Relaxed point defects in Ba5B3CO9N (C2221)

Each is one defect in a periodic cell, named by the atoms that it adds and removes. Nearby atoms may have rearranged, and its site needn't be the most stable one. Unless it was free, the lattice is the bulk crystal's, which may come from another functional.

One interstitial Ba atom (B12Ba21C4N4O36, charge +2), relaxed in r2SCAN:
77
Lattice="-10.4753 0 0 -5.2376 -7.3718 8.0152 -5.2376 7.3718 8.0152" pbc="T T T"
O -3.273 -0.022 1.235
C -10.78 -1.271 2.089
N -10.356 -0.176 2.135
O -7.211 0.059 2.695
O -11.792 2.318 3.049
Ba -9.039 1.982 3.557
O -3.34 -2.789 3.75
B -6.576 0.049 3.928
B -12.51 3.138 3.873
O -6.694 3.102 3.93
O -6.773 -3.011 3.989
Ba -13.008 0.003 3.972
O -5.193 0.024 3.976
B -12.512 -3.118 4.121
O -3.393 2.906 4.096
Ba -9.101 -1.927 4.309
O -11.77 -2.235 4.882
O -7.306 0.102 5.094
N -10.396 0.442 5.843
Ba -10.536 -5.262 5.932
Ba -5.132 -2.194 5.874
C -10.669 1.583 5.924
C -5.096 -5.433 5.974
Ba -5.234 2.072 5.971
Ba -10.452 5.291 6.054
O -13.639 0.151 6.685
O -9.148 -2.336 6.86
Ba -11.779 -1.753 7.381
B -8.337 -3.228 7.496
Ba -7.84 -0.013 7.588
O -14.698 5.441 7.603
O -14.025 -2.902 7.799
O -7.023 -2.866 7.846
Ba -6.886 5.291 7.785
O -12.282 -4.553 7.904
B -14.313 0.028 7.884
O -5.228 -0.047 7.894
O -7.245 2.638 7.876
O -10.535 -7.318 7.967
B -9.148 -7.33 8.019
O -9.218 4.033 8.034
B -13.825 4.426 7.968
Ba -13.196 -7.21 8.14
O -8.868 -4.353 8.096
O -14.318 3.149 8.103
O -12.47 4.715 8.073
B -13.567 -4.132 8.224
B -8.589 2.819 8.225
Ba -6.553 -5.615 8.496
Ba -11.934 2.026 8.459
O -9.277 1.764 8.796
O -14.393 -4.903 9.023
O -13.637 -0.01 9.101
Ba -10.563 -5.324 9.975
Ba -15.221 -2.026 9.968
Ba -15.689 1.968 9.977
Ba -10.522 5.34 10.005
Ba -8.236 -2.461 10.095
C -10.985 -1.661 10.197
N -10.51 -0.733 10.742
O -7.16 -0.233 10.741
O -11.687 2.2 11.039
Ba -9.015 1.824 11.377
B -12.492 3.101 11.706
O -17.198 3.033 11.793
B -16.994 -0.088 11.983
O -15.607 -0.037 12.002
O -13.805 2.746 12.045
O -13.743 -2.683 12.063
O -17.257 -2.973 12.198
Ba -12.917 0.083 12.26
B -12.448 -3.08 12.411
Ba -9.146 -1.804 13.182
O -17.707 0.052 13.158
O -11.707 -2.29 13.265
N -10.341 0.762 14.008
O -13.661 0.029 14.855

One interstitial Ba atom (B12Ba21C4N4O36, charge +1, atomic moments summing to 0.5 μB), loosely relaxed in r2SCAN:
77
Lattice="-10.4753 0 0 -5.2376 -7.3718 8.0152 -5.2376 7.3718 8.0152" pbc="T T T"
O -3.282 -0.027 1.225
C -10.806 -1.311 2.125
N -10.361 -0.224 2.126
O -7.208 0.046 2.694
O -11.785 2.256 3.074
Ba -9.063 1.949 3.558
O -3.337 -2.788 3.762
B -12.522 3.137 3.816
B -6.58 0.044 3.929
O -6.737 3.057 3.937
O -6.789 -2.98 4.023
Ba -13.004 -0.015 4.008
O -5.196 0.021 3.988
O -3.406 2.905 4.051
B -12.519 -3.129 4.162
Ba -9.117 -1.923 4.357
O -11.793 -2.265 4.961
O -7.319 0.102 5.091
Ba -10.514 -5.281 5.922
Ba -5.106 -2.201 5.895
N -10.396 0.426 5.864
C -10.657 1.57 5.939
C -5.071 -5.439 5.978
Ba -5.247 2.083 5.953
Ba -10.468 5.297 6.026
O -13.599 0.166 6.704
O -9.124 -2.302 6.903
B -8.308 -3.235 7.483
Ba -11.758 -1.767 7.514
Ba -7.813 0.007 7.605
O -14.693 5.456 7.605
O -14.025 -2.901 7.836
O -6.99 -2.893 7.818
O -5.229 -0.032 7.837
Ba -6.879 5.324 7.771
O -12.293 -4.564 7.898
B -14.317 0.061 7.877
O -7.241 2.665 7.868
B -9.152 -7.334 8.004
O -8.857 -4.379 8.024
O -9.211 4.065 8.019
B -13.825 4.436 7.956
Ba -13.188 -7.211 8.141
O -14.318 3.156 8.057
O -12.469 4.718 8.088
B -13.574 -4.14 8.234
B -8.586 2.85 8.211
Ba -6.568 -5.601 8.507
Ba -11.946 2.029 8.458
O -9.279 1.798 8.776
O -14.401 -4.925 9.019
O -13.695 0.069 9.12
Ba -10.547 -5.276 9.965
Ba -8.335 -2.363 10.046
Ba -15.255 -2.013 9.992
Ba -15.677 1.986 9.962
Ba -10.522 5.334 10.009
C -11.051 -1.648 10.312
O -7.034 -0.142 10.651
N -10.391 -0.744 10.813
O -11.673 2.266 11.02
Ba -9.015 1.747 11.364
B -12.493 3.133 11.708
O -17.2 3.031 11.813
B -16.954 -0.069 11.932
O -15.568 -0.032 12.035
O -13.803 2.761 12.032
O -17.265 -2.971 12.12
O -13.803 -2.753 12.131
Ba -12.834 0.041 12.161
B -12.489 -3.126 12.426
O -17.726 0.026 13.076
Ba -9.171 -1.839 13.158
O -11.732 -2.348 13.279
N -10.36 0.756 14.026
O -13.663 0.016 14.842
O -15.778 0.057 15.965

One interstitial B atom (B13Ba20C4N4O36, charge +3), loosely relaxed in r2SCAN:
77
Lattice="-10.4753 0 0 -5.2376 -7.3718 8.0152 -5.2376 7.3718 8.0152" pbc="T T T"
Ba -7.991 -0.016 0.029
O -5.323 -0.007 0.04
B -3.935 -0.007 0.045
O -3.261 -0.036 1.256
C -10.536 -1.627 1.936
N -10.447 -0.453 1.971
O -7.218 -0.036 2.813
O -11.777 2.321 3.048
Ba -9.096 1.755 3.491
O -6.897 3.099 3.692
Ba -12.987 -0.006 3.931
B -12.592 3.094 3.858
O -3.358 -2.775 3.981
B -6.546 0.01 4.031
O -6.683 -3.104 4.072
O -5.16 -0.035 4.066
O -3.42 2.722 4.142
B -12.5 -3.108 4.204
Ba -8.962 -1.892 4.341
O -11.638 -2.166 4.738
O -7.237 0.089 5.232
Ba -10.507 -5.356 6.013
Ba -5.233 -2.206 5.971
N -10.508 0.594 6.023
C -10.472 1.771 6.006
Ba -5.221 2.061 6.034
Ba -10.631 5.251 6.193
O -9.047 -2.196 6.886
O -13.611 -0.122 6.967
O -14.487 5.103 7.11
Ba -11.567 -1.946 7.224
Ba -6.674 5.441 7.488
B -8.363 -3.13 7.633
B -13.699 4.212 7.816
Ba -7.983 0.044 7.899
O -7.133 2.755 7.915
O -12.319 -4.568 7.953
O -8.965 -4.306 8.012
O -7.038 -2.858 7.986
O -8.963 4.332 7.963
B -14.374 -0.232 8.063
O -14.194 2.956 8.124
O -15.71 -0.091 8.157
O -12.395 4.57 8.174
B -8.449 3.089 8.262
Ba -6.7 -5.545 8.519
B -13.485 -4.238 8.537
Ba -11.875 1.839 8.548
O -13.724 -2.783 8.679
O -9.23 2.174 8.936
O -14.474 -5.026 8.973
O -13.682 -0.563 9.369
B -13.483 -1.895 9.698
N -10.445 -0.644 9.741
Ba -10.385 -5.273 10.005
C -10.431 -1.795 9.988
Ba -15.788 2.158 10.044
Ba -10.465 5.31 10.05
Ba -16.312 -2.161 10.148
O -7.347 -0.118 10.93
O -13.321 -2.267 11.005
O -11.766 2.099 11.099
Ba -9.089 1.875 11.495
B -12.506 3.064 11.754
B -12.342 -2.971 11.901
O -17.264 2.995 11.971
O -15.701 -0.059 12.05
B -17.092 -0.028 12.117
O -13.844 2.8 12.061
O -17.339 -3.063 12.323
Ba -13.038 0.141 12.296
Ba -9.127 -1.817 12.61
O -11.85 -2.201 12.883
O -17.727 0.034 13.344
N -10.474 0.603 14.071
C -10.36 1.776 14.089
O -13.726 0.039 14.87

One interstitial B atom (B13Ba20C4N4O36, charge +2, atomic moments summing to 0.4 μB), loosely relaxed in r2SCAN:
77
Lattice="-10.4753 0 0 -5.2376 -7.3718 8.0152 -5.2376 7.3718 8.0152" pbc="T T T"
Ba -7.986 -0.039 0.044
O -5.319 -0.024 0.031
B -3.931 -0.013 0.044
O -3.261 -0.034 1.258
C -10.534 -1.65 1.919
N -10.469 -0.475 1.976
O -7.224 -0.074 2.83
O -11.819 2.341 3.032
Ba -9.165 1.709 3.553
O -6.943 3.077 3.68
B -12.636 3.117 3.835
Ba -12.973 0.024 3.947
O -3.359 -2.776 4.01
B -6.527 -0.008 4.029
O -5.141 -0.024 4.037
O -6.677 -3.118 4.082
O -3.459 2.735 4.129
B -12.495 -3.101 4.212
Ba -8.961 -1.9 4.329
O -11.631 -2.149 4.716
O -7.186 0.042 5.249
Ba -10.511 -5.346 6.019
Ba -5.239 -2.185 5.986
Ba -5.222 2.063 6.034
N -10.451 0.787 6.111
C -10.458 2.001 6.058
Ba -10.644 5.129 6.22
O -9.038 -2.224 6.865
O -13.695 -0.12 6.905
O -14.477 5.063 7.077
Ba -11.54 -1.797 7.194
Ba -6.679 5.44 7.456
B -8.353 -3.141 7.628
B -13.696 4.187 7.815
Ba -8.043 0.075 7.879
O -7.118 2.77 7.914
O -12.318 -4.613 7.953
O -8.948 -4.318 8.013
O -7.032 -2.858 7.991
B -14.395 -0.227 8.043
O -8.93 4.364 8.003
O -14.179 2.927 8.123
O -15.725 -0.086 8.198
O -12.413 4.578 8.212
B -8.421 3.118 8.298
Ba -6.698 -5.555 8.523
B -13.48 -4.25 8.525
Ba -11.811 1.806 8.54
O -13.699 -2.789 8.624
O -14.483 -5.011 8.981
O -9.182 2.221 9.012
O -13.641 -0.57 9.311
B -13.454 -1.907 9.647
N -10.352 -0.694 9.775
Ba -10.413 -5.253 10
C -10.515 -1.858 9.951
Ba -15.79 2.145 10.042
Ba -16.283 -2.151 10.142
Ba -10.447 5.295 10.051
O -7.327 -0.116 10.927
O -13.325 -2.273 10.961
O -11.745 2.074 11.14
Ba -9.079 1.865 11.529
B -12.494 3.045 11.768
B -12.37 -2.99 11.874
O -17.254 3.003 11.978
O -15.695 -0.079 12.071
B -17.086 -0.039 12.122
O -13.84 2.791 12.057
O -17.4 -3.027 12.277
Ba -13.064 0.134 12.277
Ba -9.162 -1.802 12.566
O -11.881 -2.22 12.863
O -17.739 0.041 13.338
N -10.486 0.569 14.098
C -10.37 1.741 14.109
O -13.714 0.05 14.873

One interstitial C atom (B12Ba20C5N4O36, charge +2), loosely relaxed in r2SCAN:
77
Lattice="-10.4753 0 0 -5.2376 -7.3718 8.0152 -5.2376 7.3718 8.0152" pbc="T T T"
O -3.252 0.031 1.201
N -10.6 -1.086 2.137
O -7.247 -0.041 2.814
O -11.707 2.171 3.085
Ba -9.047 1.889 3.497
B -12.484 3.075 3.78
O -6.776 -3.044 4.011
Ba -12.984 0 3.976
B -6.566 0.019 4.025
O -5.174 0.02 4.005
O -6.736 3.027 4
O -3.52 -2.844 4.085
O -3.323 2.733 4.116
B -12.678 -3.06 4.195
Ba -9.052 -1.856 4.438
O -11.756 -2.517 4.988
O -7.235 0.056 5.24
N -10.547 0.423 5.89
Ba -10.45 -5.273 6.033
Ba -5.31 -2.17 6.024
C -10.399 1.586 5.994
Ba -5.12 2.038 5.953
Ba -10.464 5.266 5.991
O -13.698 -0.025 6.715
O -9.22 -2.167 7.015
O -14.461 5.178 7.094
Ba -6.601 5.793 7.397
Ba -11.914 -1.94 7.527
B -8.491 -3.071 7.759
B -13.655 4.265 7.751
O -12.405 -4.631 7.934
B -14.35 -0.049 7.931
O -8.87 4.462 7.918
Ba -13.201 -7.365 8.015
O -10.554 -7.338 7.989
B -9.165 -7.304 8.008
O -14.257 -3.081 7.959
Ba -7.948 -0.066 7.979
O -5.27 0.022 7.973
O -9.03 -4.296 8.083
O -14.154 3.011 8.053
O -12.335 4.597 8.066
O -7.19 -2.739 8.155
B -13.726 -4.317 8.263
Ba -11.848 1.881 8.445
Ba -6.707 -5.398 8.548
B -8.426 3.364 8.52
O -14.503 -5.244 8.942
O -9.077 2.26 8.887
O -6.94 3.388 8.868
O -13.649 -0.102 9.134
Ba -10.503 -5.226 10.016
Ba -15.706 -2.103 10.034
C -10.464 -1.662 10.017
N -10.387 -0.488 9.975
Ba -15.382 1.849 10.045
C -6.665 4.083 10.047
Ba -10.547 5.405 10.02
C -16.378 5.203 10.112
O -7.179 0 10.746
O -11.774 2.169 11.016
O -17.368 3.329 11.217
Ba -9.137 1.775 11.478
B -12.53 3.089 11.731
O -13.803 -2.769 11.946
B -17.041 0.039 11.988
Ba -12.975 -0.028 12.016
O -17.213 -3.056 12.115
O -15.649 -0.034 12.06
O -13.837 2.756 12.107
B -12.493 -3.1 12.291
Ba -9.027 -1.906 12.537
O -11.705 -2.175 12.956
O -17.776 0.187 13.155
N -10.481 0.624 13.972
C -10.545 1.799 14.022
O -13.732 0.157 14.804

One interstitial C atom (B12Ba20C5N4O36, charge +3, atomic moments summing to 0.6 μB), loosely relaxed in r2SCAN:
77
Lattice="-10.4753 0 0 -5.2376 -7.3718 8.0152 -5.2376 7.3718 8.0152" pbc="T T T"
O -3.21 -0.028 1.198
N -10.651 -1.087 2.136
O -7.293 -0.067 2.845
O -11.712 2.141 3.11
Ba -9.053 1.912 3.522
B -12.479 3.062 3.796
O -6.756 -3.063 4.02
B -6.587 0.019 4.043
O -5.197 0.039 3.997
Ba -13.035 0.055 4.042
O -6.74 3.029 4.02
O -3.486 -2.783 4.09
B -12.67 -3.046 4.212
O -3.318 2.733 4.153
Ba -9.022 -1.859 4.475
O -11.672 -2.657 4.974
O -7.23 0.053 5.271
N -10.583 0.328 5.88
C -5.309 -5.535 6.02
C -10.352 1.473 6.024
Ba -5.151 2.052 5.971
Ba -10.497 5.316 5.973
Ba -10.407 -5.267 6.071
Ba -5.327 -2.183 6.052
O -13.703 -0.031 6.709
O -9.214 -2.204 7.021
O -14.484 5.212 7.119
Ba -6.596 5.834 7.309
Ba -11.909 -1.953 7.528
B -8.476 -3.086 7.785
B -13.675 4.292 7.766
O -12.395 -4.624 7.946
B -14.345 -0.062 7.929
O -8.882 4.466 7.876
O -10.54 -7.324 8.034
B -9.15 -7.311 8.022
O -14.248 -3.075 7.967
Ba -7.943 -0.104 7.987
O -5.263 0.008 7.979
O -9.015 -4.305 8.124
O -14.188 3.046 8.087
O -12.346 4.613 8.051
O -7.177 -2.747 8.174
B -13.716 -4.308 8.278
Ba -11.871 1.903 8.404
B -8.5 3.361 8.459
Ba -6.701 -5.399 8.574
O -6.894 3.467 8.806
O -9.048 2.252 8.888
O -14.491 -5.233 8.964
O -13.636 -0.106 9.128
Ba -10.517 -5.211 10.031
Ba -15.704 -2.122 10.034
C -10.457 -1.659 10.017
N -10.366 -0.486 9.979
Ba -15.348 1.768 10.034
C -6.651 4.032 9.981
Ba -10.603 5.429 10.022
C -16.426 5.229 10.098
O -7.168 0.052 10.744
O -11.779 2.169 10.98
O -17.452 3.36 11.083
Ba -9.176 1.76 11.478
B -12.527 3.084 11.71
O -13.799 -2.755 11.958
Ba -12.956 -0.036 11.994
B -17.035 0.056 11.989
O -17.199 -3.068 12.105
O -15.643 -0.032 12.065
O -13.84 2.757 12.071
B -12.487 -3.09 12.285
Ba -9.006 -1.929 12.542
O -11.677 -2.157 12.916
O -17.771 0.191 13.156
N -10.49 0.662 13.961
O -13.74 0.172 14.806
Ba -18.411 0.044 15.978

O in place of one B atom (B11Ba20C4N4O37, charge +1), loosely relaxed in r2SCAN:
76
Lattice="-10.4753 0 0 -5.2376 -7.3718 8.0152 -5.2376 7.3718 8.0152" pbc="T T T"
B -3.936 0.007 0.009
O -3.281 -0.022 1.234
N -10.398 -0.376 1.905
C -10.506 -1.545 1.988
O -7.237 0.01 2.768
O -11.708 2.215 3.027
Ba -9.035 1.897 3.522
B -12.499 3.092 3.749
O -6.783 -3.03 4.047
O -3.375 -2.785 3.966
Ba -13.004 -0.003 4.008
B -6.583 0.013 3.993
O -5.191 -0.012 4.019
O -6.741 3.037 3.97
O -3.335 2.739 4.08
B -12.528 -3.11 4.275
Ba -9.076 -1.887 4.483
O -11.74 -2.199 4.956
O -7.276 0.042 5.195
Ba -10.429 -5.343 5.945
Ba -5.313 -2.095 5.954
N -10.509 0.576 6.012
C -10.468 1.752 6.01
Ba -5.224 2.056 6.039
Ba -10.461 5.205 6.021
O -13.722 -0.022 6.794
O -9.193 -2.142 7.04
O -14.462 5.122 7.08
Ba -11.82 -1.805 7.482
Ba -6.654 5.482 7.507
O -13.81 -4.41 7.824
B -8.47 -3.078 7.752
B -13.678 4.228 7.784
O -7.115 2.768 7.939
O -12.353 -4.556 7.979
O -14.154 -3.035 7.963
B -14.384 -0.046 8.014
Ba -7.961 0.014 8.018
O -5.301 -0.041 8.024
O -8.948 4.339 7.961
Ba -13.184 7.269 7.986
O -9.057 -4.291 8.068
O -7.147 -2.803 8.108
O -14.189 2.995 8.123
O -12.368 4.583 8.118
B -8.429 3.101 8.28
Ba -6.78 -5.485 8.504
Ba -11.892 1.872 8.55
O -14.457 -5.138 8.865
O -9.209 2.194 8.971
O -13.697 -0.104 9.217
C -10.453 -1.732 10.033
N -10.476 -0.555 10.009
Ba -15.733 2.105 10.014
Ba -10.466 5.297 10.022
Ba -10.44 -5.261 10.088
Ba -15.777 -2.062 10.074
O -7.262 -0.068 10.832
O -11.737 2.179 11.099
Ba -9.07 1.865 11.533
B -12.528 3.093 11.763
O -13.834 -2.79 11.942
B -17.062 -0.018 12.043
O -15.668 -0.022 12.03
Ba -12.995 -0.015 11.993
O -17.24 3.031 11.956
O -17.233 -3.046 12.118
O -13.844 2.763 12.093
B -12.514 -3.098 12.286
Ba -9.061 -1.905 12.55
O -11.748 -2.172 12.963
O -17.727 0.032 13.258
C -10.559 1.717 14.028
N -10.452 0.545 14.053
O -13.709 0.06 14.843
O -15.8 0.006 16.015

O in place of one B atom (B11Ba20C4N4O37, charge -1), loosely relaxed in r2SCAN:
76
Lattice="-10.4753 0 0 -5.2376 -7.3718 8.0152 -5.2376 7.3718 8.0152" pbc="T T T"
O -3.214 -0.103 1.232
C -10.524 -1.591 2.019
N -10.384 -0.424 2.003
O -7.236 0.063 2.749
O -11.783 2.135 3.132
Ba -9.04 1.932 3.515
B -12.516 3.065 3.837
O -6.795 -3.023 3.984
O -3.375 -2.804 3.97
B -6.589 0.032 3.971
O -5.2 -0.024 4.013
O -6.725 3.045 3.979
Ba -13.015 -0.037 4.083
B -12.52 -3.123 4.272
O -3.336 2.764 4.251
Ba -9.11 -1.887 4.496
O -11.744 -2.221 4.973
O -7.286 0.046 5.175
N -10.406 0.552 5.938
Ba -10.347 -5.343 6.016
Ba -5.362 -2.084 5.952
C -10.455 1.725 6.022
Ba -5.233 2.04 6.02
Ba -10.491 5.227 6.053
O -13.703 -0.034 6.829
O -9.159 -2.224 7.036
O -14.357 5.278 7.138
Ba -6.588 5.453 7.503
Ba -11.892 -2.25 7.586
O -14.693 -4.313 7.802
B -8.364 -3.088 7.768
B -13.624 4.308 7.786
Ba -13.147 -6.97 7.949
O -11.84 -4.741 7.913
O -14.367 -2.917 7.916
O -7.121 2.739 7.926
O -8.918 4.334 7.942
B -14.402 -0.052 8.022
Ba -7.979 -0.002 8.017
O -5.319 0.006 7.996
O -10.492 7.235 7.993
B -9.11 7.288 8.023
O -8.833 -4.334 8.095
O -7.08 -2.699 8.136
O -14.224 3.088 8.089
O -12.281 4.509 8.085
B -8.432 3.089 8.264
Ba -11.933 1.81 8.484
Ba -6.682 -5.539 8.557
O -9.229 2.194 8.952
O -14.665 -4.875 9.13
O -13.762 -0.089 9.256
Ba -10.438 -5.231 9.975
C -10.4 -1.717 10.026
N -10.473 -0.543 10.01
Ba -15.722 2.108 10.001
Ba -10.5 5.297 9.974
Ba -15.753 -2.072 10.061
O -7.249 -0.02 10.803
O -11.738 2.193 11.009
Ba -9.08 1.893 11.517
B -12.532 3.105 11.673
O -17.226 3.034 11.917
O -13.802 -2.76 11.991
B -17.051 0.019 12.019
O -15.662 -0.034 12.024
Ba -12.998 -0.015 11.989
O -13.849 2.778 11.983
O -17.212 -3.063 12.116
B -12.481 -3.09 12.304
Ba -9.031 -1.883 12.606
O -11.692 -2.169 12.969
O -17.736 0.092 13.219
C -10.825 1.613 13.851
N -10.477 0.503 14.037
O -13.647 -0.012 14.839

O in place of one C atom (B12Ba20C3N4O37, charge -2), loosely relaxed in r2SCAN:
76
Lattice="-10.4753 0 0 -5.2376 -7.3718 8.0152 -5.2376 7.3718 8.0152" pbc="T T T"
Ba -8.08 0.013 0.186
O -3.34 0.017 1.214
N -10.47 -0.387 1.983
O -11.013 -1.797 2.27
O -7.082 0.042 2.742
O -11.755 2.397 3.041
Ba -9.079 1.808 3.473
Ba -12.667 -0.174 3.649
B -12.555 3.216 3.795
O -3.399 -2.883 3.885
O -6.828 -3.029 3.978
B -6.496 0.023 4.002
O -6.753 3.033 3.98
Ba -9.231 -1.856 4.14
O -5.108 -0.026 4.081
O -3.396 2.872 4.089
B -12.57 -3.212 4.25
O -11.831 -2.38 5.057
O -7.253 0.059 5.16
Ba -5.23 -2.15 5.945
N -10.527 0.549 5.929
Ba -10.536 -5.259 6
C -10.533 1.724 6.009
Ba -5.15 2.039 6.005
Ba -10.441 5.235 6.075
O -9.18 -2.238 6.907
O -13.596 0.103 6.949
O -14.373 5.174 7.125
Ba -11.836 -1.85 7.469
B -8.422 -3.114 7.662
B -13.627 4.256 7.829
Ba -6.508 5.549 7.844
O -14.15 -2.942 7.901
Ba -7.929 -0.049 7.865
O -7.09 2.709 7.945
B -9.189 -7.338 7.982
O -12.347 -4.547 7.986
O -8.954 -4.331 8.047
O -7.118 -2.763 8.035
O -5.279 -0.065 7.98
O -8.897 4.316 8.013
B -14.365 -0.022 8.085
O -14.186 3.035 8.146
O -12.314 4.551 8.19
B -13.658 -4.174 8.278
B -8.404 3.053 8.26
Ba -6.622 -5.549 8.564
Ba -11.919 1.827 8.561
O -9.222 2.108 8.87
O -14.473 -5.025 8.991
O -13.79 -0.047 9.354
Ba -10.429 -5.22 10.047
Ba -15.745 -2.134 10.038
C -10.439 -1.787 10.035
N -10.473 -0.611 10.035
Ba -15.745 2.07 10.01
Ba -10.447 5.343 10.021
O -7.198 -0.077 10.757
O -11.735 2.136 11.133
Ba -9.057 1.801 11.439
B -12.554 3.08 11.736
O -17.268 2.947 11.891
O -13.838 -2.782 11.997
B -17.072 -0.017 12.014
O -13.876 2.739 12.031
O -15.683 -0.047 12.09
Ba -13.033 -0.032 12.123
O -17.285 -2.937 12.226
B -12.524 -3.117 12.361
Ba -9.119 -1.843 12.636
O -11.767 -2.219 13.087
O -17.819 0.104 13.17
C -10.442 1.817 14.012
N -10.431 0.64 14.058
O -13.688 0.063 14.831
O -15.813 0.006 15.945

O in place of one C atom (B12Ba20C3N4O37, charge +1, atomic moments summing to 0.6 μB), loosely relaxed in r2SCAN:
76
Lattice="-10.4753 0 0 -5.2376 -7.3718 8.0152 -5.2376 7.3718 8.0152" pbc="T T T"
O -5.25 0.011 0.029
B -3.861 0.002 0.012
O -3.175 -0.051 1.221
O -10.463 -1.818 1.996
N -10.479 -0.593 2.009
O -7.304 -0.052 2.786
O -11.736 2.17 3.065
Ba -9.051 1.921 3.508
B -12.506 3.088 3.758
O -3.368 -2.774 3.925
O -6.744 3.041 3.947
Ba -13.056 0.028 4.038
B -6.615 0.001 3.994
O -5.227 0.01 3.978
O -6.778 -3.026 4.063
O -3.347 2.774 4.101
B -12.518 -3.08 4.231
Ba -9.082 -1.867 4.483
O -11.742 -2.157 4.905
O -7.28 0.047 5.209
Ba -10.454 -5.303 5.998
Ba -5.27 -2.143 6.004
N -10.495 0.556 6.025
C -10.477 1.733 6.013
Ba -5.26 2.072 6.014
Ba -10.452 5.231 6.009
O -13.733 0.031 6.783
O -9.23 -2.208 7.026
O -14.446 5.216 7.115
Ba -11.899 -1.89 7.491
Ba -6.626 5.504 7.546
B -8.452 -3.096 7.74
B -13.669 4.292 7.789
O -12.368 -4.599 7.92
O -14.221 -3.056 7.948
B -14.397 -0.01 8
Ba -7.977 -0.007 7.998
O -5.313 -0.01 8.006
O -7.11 2.771 7.963
O -8.934 4.346 7.959
O -8.97 -4.331 8.072
O -7.144 -2.757 8.089
O -14.215 3.07 8.121
O -12.344 4.596 8.096
B -13.684 -4.286 8.262
B -8.427 3.104 8.277
Ba -6.665 -5.451 8.514
Ba -11.907 1.883 8.535
O -9.226 2.199 8.947
O -14.453 -5.204 8.956
O -13.716 -0.046 9.208
Ba -10.476 -5.216 10.021
Ba -15.715 -2.051 10.023
C -10.478 -1.745 10.017
N -10.476 -0.568 10.022
Ba -15.716 2.052 10.022
Ba -10.476 5.309 10.021
O -7.235 -0.044 10.828
O -11.725 2.2 11.088
Ba -9.044 1.882 11.5
B -12.522 3.104 11.761
O -17.208 3.071 11.912
O -13.807 -2.758 11.951
B -17.03 -0.01 12.037
O -15.638 -0.011 12.03
Ba -12.978 -0.008 12.041
O -17.206 -3.055 12.089
O -13.839 2.77 12.075
B -12.498 -3.098 12.298
Ba -9.042 -1.89 12.552
O -11.721 -2.211 13.015
O -17.695 0.032 13.253
N -10.453 0.554 14.003
C -10.474 1.731 14.02
O -13.671 0.045 14.828
Ba -18.375 0.022 15.995

N in place of one O atom (B12Ba20C4N5O35, charge -1), loosely relaxed in r2SCAN:
76
Lattice="-10.4753 0 0 -5.2376 -7.3718 8.0152 -5.2376 7.3718 8.0152" pbc="T T T"
O -3.162 -0.058 1.214
C -10.45 -1.732 2.003
N -10.471 -0.556 2.035
O -7.319 -0.064 2.872
O -11.739 2.214 3.054
Ba -9.085 1.895 3.49
B -12.515 3.113 3.761
O -3.348 -2.764 3.921
O -6.764 3.019 3.94
Ba -13.002 0.011 3.957
B -6.591 -0.012 4.045
O -5.199 0.005 4.004
O -6.741 -3.052 4.077
O -3.344 2.764 4.121
B -12.505 -3.086 4.253
Ba -9.044 -1.908 4.533
O -11.735 -2.165 4.937
O -7.219 0.014 5.284
Ba -5.231 -2.129 5.992
N -10.466 0.531 5.986
C -10.501 1.707 6.004
Ba -5.231 2.073 6.013
Ba -10.495 5.304 6.049
Ba -10.466 -5.364 6.061
O -13.689 0.04 6.802
O -9.207 -2.166 7.089
O -14.461 5.149 7.067
Ba -11.886 -1.882 7.492
Ba -6.67 5.504 7.53
B -8.427 -3.077 7.777
B -13.687 4.242 7.765
O -12.375 -4.557 7.926
O -14.211 -3.004 7.941
O -7.103 2.754 7.941
O -8.949 4.301 7.917
B -9.16 -7.371 8.014
B -14.366 0 8.013
Ba -7.933 0 8.016
O -5.28 -0.002 8.011
Ba -13.177 7.369 8.012
O -8.951 -4.3 8.117
O -7.105 -2.754 8.089
O -14.211 3.006 8.088
O -12.375 4.557 8.106
B -13.688 -4.241 8.263
B -8.426 3.075 8.252
Ba -6.676 -5.504 8.508
Ba -11.888 1.885 8.541
O -9.209 2.162 8.933
O -14.463 -5.149 8.958
O -13.695 -0.039 9.228
Ba -10.486 -5.306 9.972
Ba -15.712 -2.066 10.021
C -10.503 -1.703 10.024
N -10.469 -0.527 10.037
Ba -15.7 2.121 10.035
Ba -10.472 5.368 9.962
O -7.216 -0.011 10.742
O -11.734 2.164 11.096
Ba -9.047 1.895 11.492
B -12.506 3.087 11.775
O -13.818 -2.765 11.908
O -17.216 3.054 11.945
B -17.068 0.013 11.983
O -15.676 -0.006 12.029
O -17.242 -3.016 12.085
Ba -13.008 0.001 12.069
O -13.825 2.766 12.105
B -12.515 -3.113 12.268
Ba -9.074 -1.897 12.535
O -11.742 -2.214 12.98
O -17.8 0.068 13.155
N -10.469 0.563 13.993
C -10.448 1.739 14.023
O -13.633 0.061 14.817
N -15.812 -0.001 16.027
